Relaxed structures from a DFT study of the aqueous cleavage of the Zr-O bond of Zr(OH)2F-OZr(OH)3 (a cluster model of ZrO2) by H2O2 (keeping its O-O bond); 3 further explicit waters

They can include metastable forms and fragments. Learned potentials proposed many of the starting structures.

The reactants' complex (1 F, 13 H, 11 O and 2 Zr atoms, singlet), relaxed in B3LYP-D4 in a continuum of water:
27
pbc="F F F"
O -0.099 3.943 0.077
Zr 0.386 2.026 0.041
O 1.16 1.379 1.818
O 1.608 1.562 -1.505
O -1.139 0.865 -0.128
Zr -1.676 -1.046 0.312
O 0.488 -1.709 -0.187
O -0.662 -0.56 2.335
F -1.776 -2.855 1.21
O -0.267 -0.496 -3.333
O 1.007 -0.719 -2.691
O -3.54 -0.593 0.929
O -2.005 -1.591 -1.628
O 2.533 -0.934 1.384
H -0.971 4.364 0.076
H 1.463 1.975 2.519
H 2.087 2.218 -2.033
H 0.736 -1.446 -1.106
H 0.035 0.149 2.3
H 3.341 -0.779 0.872
H 1.256 -1.455 0.392
H -0.293 -1.292 2.852
H -3.99 0.255 0.814
H -0.92 -0.907 -2.689
H -2.175 -2.504 -1.902
H 1.238 0.186 -2.315
H 2.173 -0.035 1.584

The products' complex (1 F, 13 H, 11 O and 2 Zr atoms, singlet), relaxed in B3LYP-D4 in a continuum of water:
27
pbc="F F F"
O 2.26 0.704 0.008
Zr 1.655 -1.49 0.231
O 0.672 -3.236 0.191
O 2.833 -1.842 1.812
O -0.001 -0.781 -1.093
Zr -1.479 2.447 -0.283
O -3.032 1.513 -1.196
O -1.376 1.442 1.464
F -2.034 4.342 -0.256
O -0.229 1.782 -1.784
O 0.537 2.504 -0.731
O 2.992 -1.833 -1.22
O -2.597 -1.16 -0.566
O 0.307 -0.521 1.786
H 1.589 1.421 -0.24
H -0.071 -3.487 -0.374
H 2.701 -1.699 2.759
H -3.091 1.388 -2.155
H -2.1 1.408 2.108
H -2.861 -0.221 -0.732
H -0.349 0.233 1.644
H -0.948 -1.006 -0.871
H 3.66 -1.246 -1.598
H 3.048 0.868 -0.532
H -0.022 0.165 -1.421
H 0.684 -0.398 2.671
H -2.747 -1.297 0.382

An intermediate (1 F, 13 H, 11 O and 2 Zr atoms, singlet), relaxed in B3LYP-D4 in a continuum of water:
27
pbc="F F F"
O 1.661 0.557 0.803
Zr 0.634 -1.485 0.926
O -0.218 -3.255 0.559
O 2.286 -2.154 1.779
O -0.974 -0.462 -0.178
Zr -1.759 1.532 -0.29
O -2.67 1.044 -2.027
O -2.074 0.983 1.889
F -3.128 2.909 0.195
O -0.233 2.465 -1.291
O 0.032 2.472 0.172
O 1.595 -1.523 -1.149
O 1.506 0.752 -2.461
O -0.353 -0.803 2.592
H 2.487 0.623 0.3
H -1.025 -3.46 0.067
H 3.192 -1.998 2.07
H -2.277 0.962 -2.906
H -2.18 1.691 2.543
H 1.544 -0.673 -1.689
H 0.113 -0.65 3.427
H -1.224 -0.97 -0.966
H 1.323 -2.247 -1.734
H 1.08 1.338 0.522
H 1.219 0.672 -3.384
H -1.414 0.306 2.267
H 0.856 1.376 -2.038

An intermediate (1 F, 13 H, 11 O and 2 Zr atoms, singlet), relaxed in B3LYP-D4 in a continuum of water:
27
pbc="F F F"
O 0.352 3.427 1.821
Zr 0.18 1.582 1.185
O -0.936 2.053 -0.483
O -0.69 0.848 2.876
O -0.036 -0.479 0.446
Zr 0.385 -1.544 -1.343
O 0.817 -3.239 -0.44
O 2.179 1.265 0.864
F 1.236 -1.943 -3.109
O -0.369 0.475 -2.373
O -1.574 0.321 -3.149
O 2.288 -0.351 -1.134
O -1.548 -1.923 -1.848
O -1.152 -1.774 2.606
H 0.416 4.332 2.141
H -1.073 2.981 -0.724
H -0.864 1.415 3.641
H 0.522 -3.71 0.351
H 2.768 -0.005 -1.901
H -0.63 1.166 -1.646
H -1.875 -0.572 -2.813
H 2.809 1.998 0.932
H 2.355 0.327 -0.379
H -1.917 -2.799 -2.025
H -2.097 -1.951 2.489
H -1.097 -0.826 2.896
H -0.45 -1.075 1.118

An intermediate (1 F, 13 H, 11 O and 2 Zr atoms, singlet), relaxed in B3LYP-D4 in a continuum of water:
27
pbc="F F F"
O -0.497 0.295 1.735
Zr 0.957 1.467 0.437
O 2.525 2.095 -0.589
O 2.221 -0.349 1.04
O 0.217 0.081 -1.078
Zr -1.702 -0.799 -1.6
O -0.751 -1.792 -3.044
O -1.537 -1.611 0.332
F -3.425 -1.793 -1.832
O -2.527 1.176 -0.861
O -2.424 1.004 -2.321
O 1.328 2.434 2.155
O -0.568 2.679 -0.25
O 0.951 -2.64 0.712
H -0.95 -0.491 1.281
H 3.444 1.884 -0.796
H 1.78 -1.248 0.939
H 0.148 -1.712 -3.391
H 0.005 -2.362 0.592
H -2.298 -2.064 0.722
H -0.201 -0.001 2.608
H 0.954 -0.337 -1.549
H 0.892 2.397 3.016
H -1.776 1.848 -0.625
H -0.819 3.474 0.244
H 3.099 -0.419 0.635
H 0.955 -3.217 1.49

An intermediate (1 F, 13 H, 11 O and 2 Zr atoms, singlet), relaxed in B3LYP-D4 in a continuum of water:
27
pbc="F F F"
O 0.631 2.194 3.112
Zr 0.467 1.533 1.227
O -0.265 2.206 -0.575
O -1.79 1.477 1.696
O 0.496 -0.408 1.045
Zr 0.813 -1.697 -0.462
O 1.27 -3.299 0.63
O 2.413 1.776 0.599
F 1.572 -2.436 -2.191
O 0.193 0.105 -2.021
O -0.993 -0.193 -2.782
O 2.761 -0.529 -0.588
O -1.181 -2.027 -0.907
O -2.999 -0.369 0.249
H 0.158 2.904 3.566
H -1.141 2.605 -0.675
H -2.286 0.791 1.15
H 1.52 -4.174 0.3
H 2.76 0.389 -0.162
H -0.048 0.963 -1.523
H -1.35 -0.952 -2.241
H 3.14 2.179 1.095
H 3.237 -0.465 -1.43
H -1.518 -2.92 -1.072
H -2.341 -0.99 -0.163
H -3.484 0.015 -0.497
H -2.033 1.323 2.622

An intermediate (1 F, 13 H, 11 O and 2 Zr atoms, singlet), relaxed in B3LYP-D4 in a continuum of water:
27
pbc="F F F"
O 1.73 0.519 0.475
Zr 0.961 -1.726 0.549
O 0.307 -3.618 0.808
O 2.555 -1.906 1.786
O -0.727 -0.945 -0.286
Zr -1.793 0.663 -0.32
O -3.091 2.652 -0.466
O -1.97 0.786 1.701
F -3.378 0.021 -1.363
O -0.605 1.619 -1.985
O -0.217 2.036 -0.627
O 1.887 -1.891 -1.279
O 1.299 0.153 -2.882
O -0.097 -0.94 2.471
H 1.098 1.143 0.028
H -0.485 -3.992 0.397
H 3.038 -1.344 2.404
H -3.824 2.73 -1.097
H -2.28 1.542 2.22
H 2.113 0.668 -2.994
H 0.452 -0.638 3.211
H 1.547 -0.612 -2.281
H 2.818 -2.147 -1.356
H 1.947 0.922 1.33
H 0.174 1.032 -2.314
H -0.802 -0.246 2.321
H -2.655 3.519 -0.45

A reactant or product on its own (1 F, 3 H, 4 O and 1 Zr atoms, singlet), relaxed in B3LYP-D4 in a continuum of water:
9
pbc="F F F"
O 1.379 1.193 0.21
O 1.261 0.903 -1.227
Zr -0.232 -0.287 -0.432
O -1.413 0.249 1.055
O 0.509 -2.083 -0.118
F -1.44 -0.438 -1.983
H 1.066 2.116 0.299
H -1.392 1.044 1.607
H 0.262 -2.698 0.589
